Relaxed surfaces of CaMgAsO4F (C2/c)

Miller indices refer to the conventional cell with roughly a = 6.7 Å, b = 8.9 Å, c = 7.0 Å, beta = 113.1°. A slab's termination, or an adsorbate's site, needn't be the most stable one. Unless it was free, the lattice is the bulk crystal's, which may come from another functional.

A (100) slab (12 As, 12 Ca, 12 F, 12 Mg and 48 O atoms), relaxed in r2SCAN with the first 32 atoms held:
96
Lattice="7.0657 0 0 0 8.9444 0 0 0 32.5866" pbc="T T F"
O 1.89 3.917 13.656
O 5.423 5.027 13.656
O 3.855 1.924 14.06
O 0.322 7.02 14.06
Mg 0.87 0 14.757
Mg 4.403 0 14.757
F 6.17 0.731 14.757
As 2.637 2.874 14.757
Ca 6.17 2.972 14.757
Ca 2.637 5.973 14.757
As 6.17 6.07 14.757
F 2.637 8.213 14.757
O 1.419 1.924 15.453
O 4.952 7.02 15.453
O 3.383 3.917 15.857
O 6.916 5.027 15.857
O 4.092 0.555 16.73
O 0.559 8.39 16.73
O 6.056 2.548 17.134
O 2.524 6.397 17.134
Ca 1.306 1.501 17.83
As 4.838 1.598 17.83
F 1.306 3.741 17.83
Mg 3.072 4.472 17.83
Mg 6.605 4.472 17.83
F 4.838 5.203 17.83
As 1.306 7.346 17.83
Ca 4.838 7.444 17.83
O 3.62 2.548 18.526
O 0.088 6.397 18.526
O 5.585 0.555 18.93
O 2.052 8.39 18.93
O 4.457 3.866 7.578
O 0.924 5.079 7.578
O 6.653 2.001 8.037
O 3.12 6.943 8.037
F 1.858 0.689 8.212
F 5.391 8.255 8.212
Ca 1.787 3.052 8.534
Ca 5.32 5.892 8.534
As 5.308 2.859 8.611
As 1.776 6.086 8.611
Mg 0.023 0.14 8.703
Mg 3.556 8.804 8.703
O 4.158 1.767 9.267
O 0.625 7.177 9.267
O 5.96 3.932 9.758
O 2.428 5.013 9.758
O 6.757 0.534 10.622
O 3.224 8.411 10.622
O 1.653 2.52 10.936
O 5.186 6.425 10.936
Ca 4.007 1.506 11.676
As 0.448 1.605 11.695
F 3.951 3.732 11.712
Mg 2.181 4.461 11.677
Mg 5.714 4.484 11.677
F 0.418 5.212 11.712
As 3.981 7.339 11.695
Ca 0.474 7.438 11.676
O 6.295 2.552 12.385
O 2.762 6.392 12.385
O 1.201 0.568 12.793
O 4.733 8.377 12.793
O 6.275 3.905 19.794
O 2.742 5.04 19.794
O 1.18 1.92 20.201
O 4.713 7.024 20.201
Mg 5.294 0.012 20.909
F 3.524 0.74 20.874
As 7.027 2.867 20.891
Ca 3.469 2.966 20.911
Ca 7.001 5.978 20.911
As 3.494 6.077 20.891
F 7.057 8.204 20.874
Mg 1.761 8.933 20.909
O 5.822 1.953 21.651
O 2.289 6.992 21.651
O 0.718 3.939 21.965
O 4.251 5.006 21.965
O 1.515 0.54 22.828
O 5.048 8.404 22.828
O 3.317 2.705 23.319
O 6.85 6.239 23.319
Mg 0.386 4.332 23.884
Mg 3.919 4.612 23.884
As 2.167 1.613 23.976
As 5.7 7.331 23.976
Ca 5.688 1.42 24.052
Ca 2.155 7.524 24.052
F 5.617 3.783 24.375
F 2.084 5.161 24.375
O 0.822 2.471 24.55
O 4.355 6.473 24.55
O 3.018 0.606 25.008
O 6.551 8.338 25.008
